Relaxed structures: Fm-3m NiSi2(111) on C2/c LaNbO4(110)

5 cells of NiSi2(111) on 2 of LaNbO4(110), with [1-21] along [1-10]; the film is strained by +4.3% and +1.4% in the plane and −1.6% along its normal. The learned potential PET-MAD placed the film on the substrate, for up to three pairs of terminations. DFT then relaxed up to 6 Å on each side of the interface, with the rest of the substrate held and the rest of the film rigid, and the same atoms of each slab alone.

The interface (16 La, 16 Nb, 20 Ni, 64 O and 40 Si atoms), relaxed in r2SCAN+rVV10:
156
Lattice="-2.3922 6.3679 0 -7.9931 -6.3679 0 0 0 44.8" pbc="T T F"
O -6.282 0.055 6.614
O -1.09 0.055 6.614
La -7.844 -1.843 6.938
La -2.652 -1.843 6.938
O -7.003 -4.028 7.25
O -4.203 2.34 7.25
O -4.345 -3.375 7.541
O -1.544 2.993 7.541
Nb -8.115 -5.416 7.877
Nb -5.315 0.952 7.877
O -9.17 -0.371 8.193
O -3.977 -0.371 8.193
O -6.664 -1.847 8.847
O -3.864 4.521 8.847
Nb -5.448 -3.285 9.061
Nb -2.648 3.083 9.061
O -6.377 1.132 9.465
O -1.185 1.132 9.465
O -6.517 -4.54 10.014
O -3.716 1.827 10.014
O -4.268 -2.556 10.29
O -1.468 3.812 10.29
La -8.078 -0.455 10.413
La -2.885 -0.455 10.413
La -8.27 -4.162 11.69
La -5.47 2.206 11.69
O -6.851 -2.099 11.767
O -4.051 4.269 11.767
O -9.732 -0.103 12.197
O -4.54 -0.103 12.197
O -7.136 0.564 12.519
O -1.943 0.564 12.519
Nb -5.674 -1.409 13.021
Nb -2.874 4.959 13.021
O -4.497 -2.82 13.259
O -1.697 3.548 13.259
O -7.055 -4.227 13.816
O -4.255 2.141 13.816
Nb -8.27 0.73 14.054
Nb -3.078 0.73 14.054
O -6.809 -1.243 14.555
O -1.616 -1.243 14.555
O -9.405 -0.576 14.877
O -4.212 -0.576 14.877
O -7.094 1.42 15.308
O -1.901 1.42 15.308
La -8.475 -2.885 15.385
La -5.674 3.483 15.385
La -5.878 -0.205 16.68
La -0.686 -0.205 16.68
O -7.259 -4.51 16.756
O -4.459 1.858 16.756
O -4.948 -2.515 17.187
O -2.147 3.853 17.187
O -7.544 -1.848 17.509
O -2.352 -1.847 17.509
Nb -6.082 -3.82 18.01
Nb -3.282 2.548 18.01
O -7.298 1.137 18.248
O -2.105 1.137 18.248
O -9.856 -0.271 18.805
O -4.663 -0.271 18.805
Nb -8.679 -1.682 19.044
Nb -3.486 -1.682 19.044
O -7.217 -3.654 19.545
O -4.417 2.714 19.545
O -4.621 -2.987 19.867
O -1.82 3.381 19.867
O -7.502 -0.992 20.297
O -2.309 -0.992 20.297
La -6.063 1.063 20.391
La -0.903 1.087 20.367
La -6.249 -2.632 21.644
O -10.137 -0.565 21.742
La -3.493 3.758 21.685
O -4.913 -0.531 21.908
O -7.918 1.426 21.896
O -2.704 1.427 22.081
O -8.037 -4.151 22.452
O -5.298 2.247 22.646
Nb -8.887 0.173 22.905
Nb -3.655 0.164 23.116
O -7.761 -1.305 23.159
O -2.529 -1.322 23.353
O -2.361 3.666 23.889
O -5.038 -2.759 24.008
Nb -1.029 2.312 24.081
Nb -6.147 2.257 24.301
O -7.623 -5.942 24.399
O -4.838 0.475 24.581
O -7.383 0.928 24.591
O -2.185 0.933 24.718
La -6.531 -1.317 25.123
O -7.975 -3.254 25.326
La -3.519 5.247 25.25
O -5.215 3.2 25.875
Si -5.105 3.346 27.543
Si -6.311 -4.17 27.722
Si -9.306 -1.633 27.715
Si -2.009 0.945 27.724
Si -5.623 -0.326 27.874
Ni -7.766 -5.873 28.42
Ni -3.4 -0.805 28.42
Ni -2.812 3.058 28.39
Ni -7.095 -2.051 28.476
Ni -6.501 1.749 28.497
Si -8.572 -3.758 29.072
Si -4.874 -2.494 29.109
Si -7.947 0.047 29.131
Si -4.228 1.342 29.077
Si -3.595 5.146 29.089
Si -7.771 -5.89 30.699
Si -7.119 -2.059 30.737
Si -3.43 -0.805 30.693
Si -6.491 1.757 30.747
Si -2.808 3.042 30.677
Ni -8.583 -3.773 31.438
Ni -4.251 1.321 31.436
Ni -4.891 -2.496 31.47
Ni -7.946 0.047 31.474
Ni -3.605 5.135 31.459
Si -6.361 -4.207 32.189
Si -9.388 -1.67 32.194
Si -5.708 -0.39 32.188
Si -2.032 0.878 32.181
Si -5.059 3.427 32.188
Si -8.587 -3.807 33.785
Si -4.911 -2.533 33.785
Si -7.945 0.014 33.785
Si -4.269 1.288 33.785
Si -3.628 5.108 33.785
Ni -6.365 -4.24 34.491
Ni -9.399 -1.693 34.491
Ni -5.723 -0.42 34.491
Ni -2.048 0.854 34.491
Ni -5.082 3.401 34.491
Si -7.814 -5.947 35.24
Si -7.172 -2.127 35.24
Si -3.496 -0.853 35.24
Si -6.53 1.694 35.24
Si -2.855 2.968 35.24
Si -6.351 -4.224 36.851
Si -9.385 -1.677 36.851
Si -5.709 -0.404 36.851
Si -2.033 0.87 36.851
Si -5.067 3.417 36.851
Ni -7.803 -5.932 37.52
Ni -7.161 -2.111 37.52
Ni -3.485 -0.838 37.52
Ni -6.519 1.71 37.52
Ni -2.844 2.983 37.52
Si -8.61 -3.817 38.246
Si -4.934 -2.544 38.246
Si -7.968 0.003 38.246
Si -4.293 1.277 38.246
Si -3.651 5.098 38.246

The strained slab of Fm-3m NiSi2(111) alone (20 Ni and 40 Si atoms), relaxed in r2SCAN+rVV10:
60
Lattice="-2.3922 6.3679 0 -7.9931 -6.3679 0 0 0 24" pbc="T T F"
Si -6.271 -4.124 6.749
Si -9.305 -1.577 6.749
Si -5.63 -0.303 6.749
Si -1.954 0.971 6.749
Si -4.988 3.518 6.749
Ni -7.718 -5.825 7.453
Ni -7.077 -2.004 7.453
Ni -3.401 -0.73 7.453
Ni -6.435 1.817 7.453
Ni -2.759 3.09 7.453
Si -8.529 -3.713 8.11
Si -4.853 -2.44 8.11
Si -7.887 0.107 8.11
Si -4.211 1.381 8.11
Si -3.57 5.202 8.11
Si -7.719 -5.836 9.723
Si -7.077 -2.015 9.723
Si -3.401 -0.742 9.723
Si -6.435 1.805 9.723
Si -2.76 3.079 9.723
Ni -8.53 -3.725 10.466
Ni -4.854 -2.451 10.466
Ni -7.888 0.096 10.466
Ni -4.213 1.37 10.466
Ni -3.571 5.191 10.466
Si -6.307 -4.162 11.205
Si -9.341 -1.614 11.205
Si -5.665 -0.341 11.205
Si -1.989 0.933 11.205
Si -5.023 3.48 11.205
Si -8.534 -3.744 12.799
Si -4.858 -2.47 12.799
Si -7.892 0.077 12.799
Si -4.216 1.35 12.799
Si -3.575 5.171 12.799
Ni -6.312 -4.178 13.506
Ni -9.346 -1.63 13.506
Ni -5.67 -0.357 13.506
Ni -1.995 0.917 13.506
Ni -5.028 3.464 13.506
Si -7.761 -5.885 14.255
Si -7.119 -2.064 14.255
Si -3.443 -0.79 14.255
Si -6.477 1.757 14.255
Si -2.802 3.03 14.255
Si -6.298 -4.162 15.866
Si -9.332 -1.615 15.866
Si -5.656 -0.341 15.866
Si -1.98 0.933 15.866
Si -5.014 3.48 15.866
Ni -7.75 -5.869 16.534
Ni -7.108 -2.048 16.534
Ni -3.432 -0.775 16.534
Ni -6.466 1.772 16.534
Ni -2.791 3.046 16.534
Si -8.557 -3.755 17.261
Si -4.881 -2.481 17.261
Si -7.915 0.066 17.261
Si -4.24 1.34 17.261
Si -3.598 5.16 17.261
